Relaxed structures: Pbca HfO2(011) on I-42d CuAlS2(101)

1 cell of HfO2(011) on 2 of CuAlS2(101), with [100] along [010]; the film is strained by +4.8% and +4.0% in the plane and −2.7% along its normal. The learned potential PET-MAD placed the film on the substrate, for up to three pairs of terminations. DFT then relaxed up to 6 Å on each side of the interface, with the rest of the substrate held and the rest of the film rigid, and the same atoms of each slab alone.

The strained slab of Pbca HfO2(011) alone (32 Hf and 64 O atoms), relaxed in r2SCAN+rVV10:
96
Lattice="5.2772 0 0 0 11.7037 0 0 0 30.72" pbc="T T F"
O 2.146 10.373 6.707
O 4.298 4.353 6.788
Hf 3.194 5.914 7.31
Hf 0.906 0.04 7.437
O 4.366 7.672 7.364
O 1.825 1.864 7.492
O 1.873 7.606 7.517
O 4.575 1.508 7.653
Hf 0.334 3.341 7.94
O 1.424 5.154 7.878
Hf 3.066 9.202 8.045
O 4.813 10.476 8.253
Hf 0.46 7.172 8.894
O 3.974 5.826 9.102
O 1.977 11.41 9.105
Hf 3.126 1.538 9.173
O 1.746 3.178 9.648
O 4.382 3.223 9.663
O 1.719 8.807 9.713
O 4.372 8.609 9.907
O 4.904 0.716 10.202
Hf 0.3 10.425 10.223
Hf 2.962 4.769 10.549
O 1.177 6 10.482
O 2.29 1.311 11.219
Hf 0.436 2.431 11.221
Hf 2.967 8.45 11.535
O 3.668 6.511 11.62
O 4.261 10.275 11.836
O 4.315 4.078 12.025
O 1.672 10.306 11.951
O 1.656 4.082 12.142
Hf 0.327 5.892 12.426
O 1.016 7.866 12.392
O 4.907 1.34 12.738
Hf 3.006 0.177 12.754
O 3.706 8.45 13.481
Hf 0.327 9.608 13.465
O 2.32 1.923 13.826
Hf 3.013 3.894 13.796
O 1.684 5.71 14.082
O 4.302 5.714 14.197
O 1.66 11.185 14.272
O 4.319 11.191 14.387
O 4.958 3.271 14.639
Hf 0.371 1.296 14.672
Hf 2.97 7.289 15.003
O 1.069 8.447 14.985
O 2.268 3.856 15.729
Hf 0.369 5.016 15.712
Hf 2.962 11.002 16.041
O 3.657 9.034 16.073
O 4.292 1.115 16.328
O 1.672 1.117 16.444
O 4.315 6.593 16.519
O 1.656 6.596 16.636
Hf 0.327 8.406 16.919
O 1.016 10.38 16.886
Hf 3.006 2.691 17.248
O 4.907 3.854 17.231
Hf 0.327 0.419 17.959
O 3.706 10.964 17.975
O 2.32 4.437 18.32
Hf 3.013 6.409 18.29
O 1.684 8.225 18.576
O 4.302 8.228 18.691
O 1.66 1.996 18.766
O 4.319 2.001 18.881
O 4.945 5.784 19.093
Hf 0.364 3.84 19.178
Hf 2.897 9.878 19.498
O 1.056 10.993 19.498
O 2.16 6.3 20.24
Hf 0.374 7.537 20.156
Hf 3.029 1.869 20.499
O 3.721 11.578 20.518
O 4.234 3.681 20.807
O 1.61 3.485 21.009
O 1.577 9.113 21.07
O 4.223 9.078 21.062
Hf 0.206 10.76 21.545
O 1.361 0.877 21.62
O 4.647 6.469 21.612
Hf 2.878 5.124 21.821
O 3.797 1.822 22.472
Hf 0.266 3.095 22.686
Hf 3.004 8.956 22.788
O 1.94 7.139 22.868
O 4.043 10.799 23.082
O 1.465 4.692 23.203
O 1.52 10.426 23.232
Hf 2.436 0.549 23.287
O 4.252 4.626 23.358
Hf 0.153 6.387 23.396
O 4.343 7.955 23.929
O 1.191 1.92 24.019

The interface (16 Al, 16 Cu, 32 Hf, 64 O and 32 S atoms), relaxed in r2SCAN+rVV10:
160
Lattice="5.2772 0 0 0 11.7037 0 0 0 50.4" pbc="T T F"
S 1.328 1.626 7.027
S 3.966 7.478 7.027
S 1.307 5.178 7.959
S 3.946 11.03 7.959
Al 2.225 3.203 8.185
Al 4.864 9.055 8.185
Al 0.011 0.973 8.665
Al 2.65 6.825 8.665
S 4.05 2.791 9.369
S 1.412 8.643 9.369
Cu 0.157 4.574 9.828
Cu 2.795 10.426 9.828
S 1.29 0.417 10.482
S 3.929 6.269 10.482
Cu 2.597 2.208 11.031
Cu 5.235 8.059 11.031
S 1.332 4.004 11.708
S 3.97 9.855 11.708
Al 2.639 5.755 12.256
Al 0 11.607 12.256
S 3.993 1.663 12.845
S 1.354 7.515 12.845
Al 0 3.424 13.434
Al 2.639 9.276 13.434
S 3.958 5.169 13.991
S 1.319 11.02 13.991
Cu 2.639 1.093 14.611
Cu 0 6.945 14.611
S 1.284 2.853 15.2
S 3.923 8.705 15.2
Cu 2.639 4.614 15.789
Cu 0 10.466 15.789
S 3.958 0.538 16.409
S 1.319 6.39 16.409
Al 0 2.283 16.966
Al 2.639 8.134 16.966
S 3.993 4.043 17.555
S 1.354 9.895 17.555
Al 0 5.803 18.144
Al 2.639 11.655 18.144
S 1.319 1.696 18.702
S 3.958 7.548 18.702
Cu 2.639 3.472 19.321
Cu 0 9.324 19.321
S 1.29 5.23 19.919
S 3.935 11.093 19.902
Cu 0.003 1.141 20.494
Cu 2.667 6.963 20.508
S 3.995 2.939 21.108
S 1.381 8.785 21.051
Al 0.038 4.677 21.72
Al 2.669 10.532 21.687
S 1.336 0.561 22.265
S 3.989 6.405 22.294
Al 0.041 8.184 22.748
Al 2.647 2.323 22.803
S 4.082 9.984 23.381
S 1.417 4.125 23.465
Cu 0.165 0.043 24.139
Cu 2.883 5.839 24.238
S 1.268 7.528 24.457
S 3.774 1.616 24.568
Cu 0.094 3.102 24.933
Cu 2.869 8.965 24.927
O 0.894 11.622 26.039
O 3.794 5.732 26.07
Hf 2.202 1.415 26.638
Hf 5.076 7.28 26.567
O 3.834 9.093 26.721
O 1.108 3.207 26.782
O 1.045 8.926 27.13
O 3.637 2.909 27.184
Hf 2.587 4.705 27.362
O 1.348 6.364 27.366
Hf 5.217 10.611 27.496
O 3.464 0.174 27.644
O 0.997 1.048 28.409
O 4.177 7.181 28.439
Hf 2.567 8.576 28.408
Hf 5.153 2.842 28.622
O 1.247 4.452 29.056
O 3.891 4.613 29.071
O 1.265 10.233 29.173
O 3.891 10.01 29.293
Hf 2.65 0.159 29.603
O 3.383 2.097 29.644
Hf 5.257 6.167 29.873
O 1.772 7.374 29.886
O 0.703 2.637 30.623
Hf 2.563 3.844 30.636
Hf 0.007 9.848 30.944
O 4.554 7.891 30.971
O 3.976 11.644 31.232
O 3.929 5.452 31.425
O 1.294 11.68 31.35
O 1.31 5.455 31.541
Hf 2.639 7.266 31.825
O 1.95 9.24 31.792
O 3.337 2.714 32.137
Hf 5.238 1.551 32.154
O 4.538 9.824 32.881
Hf 2.639 10.982 32.865
O 0.646 3.296 33.226
Hf 5.231 5.268 33.196
O 1.283 7.084 33.481
O 3.941 7.088 33.596
O 1.306 0.856 33.671
O 3.924 0.861 33.787
O 3.286 4.645 34.038
Hf 2.595 2.67 34.071
Hf 5.274 8.663 34.402
O 1.897 9.821 34.385
O 0.698 5.23 35.129
Hf 2.597 6.39 35.112
Hf 0.005 0.672 35.441
O 4.587 10.408 35.473
O 3.952 2.489 35.727
O 1.294 2.491 35.844
O 3.929 7.966 35.918
O 1.31 7.97 36.035
O 1.95 0.05 36.285
Hf 2.639 9.78 36.319
Hf 5.238 4.065 36.648
O 3.337 5.228 36.631
O 4.538 0.634 37.375
Hf 2.639 1.793 37.358
O 0.646 5.811 37.72
Hf 5.231 7.782 37.69
O 1.283 9.598 37.975
O 3.941 9.602 38.09
O 1.306 3.37 38.165
O 3.924 3.375 38.281
O 3.298 7.158 38.492
Hf 2.602 5.214 38.577
O 1.91 0.664 38.898
Hf 0.069 11.252 38.898
O 0.806 7.674 39.639
Hf 2.592 8.911 39.556
O 4.522 1.248 39.918
Hf 5.214 3.243 39.898
O 4.009 5.055 40.207
O 1.357 4.859 40.408
O 1.389 10.487 40.469
O 4.02 10.452 40.461
Hf 2.76 0.43 40.944
O 1.606 2.251 41.019
O 3.596 7.843 41.011
Hf 0.089 6.498 41.22
O 4.447 3.196 41.871
Hf 2.701 4.469 42.085
Hf 5.24 10.33 42.188
O 1.026 8.513 42.268
O 4.2 0.469 42.481
O 1.446 0.096 42.631
O 1.501 6.066 42.603
Hf 0.531 1.923 42.686
O 3.991 6 42.758
Hf 2.813 7.761 42.795
O 3.9 9.329 43.328
O 1.776 3.294 43.419
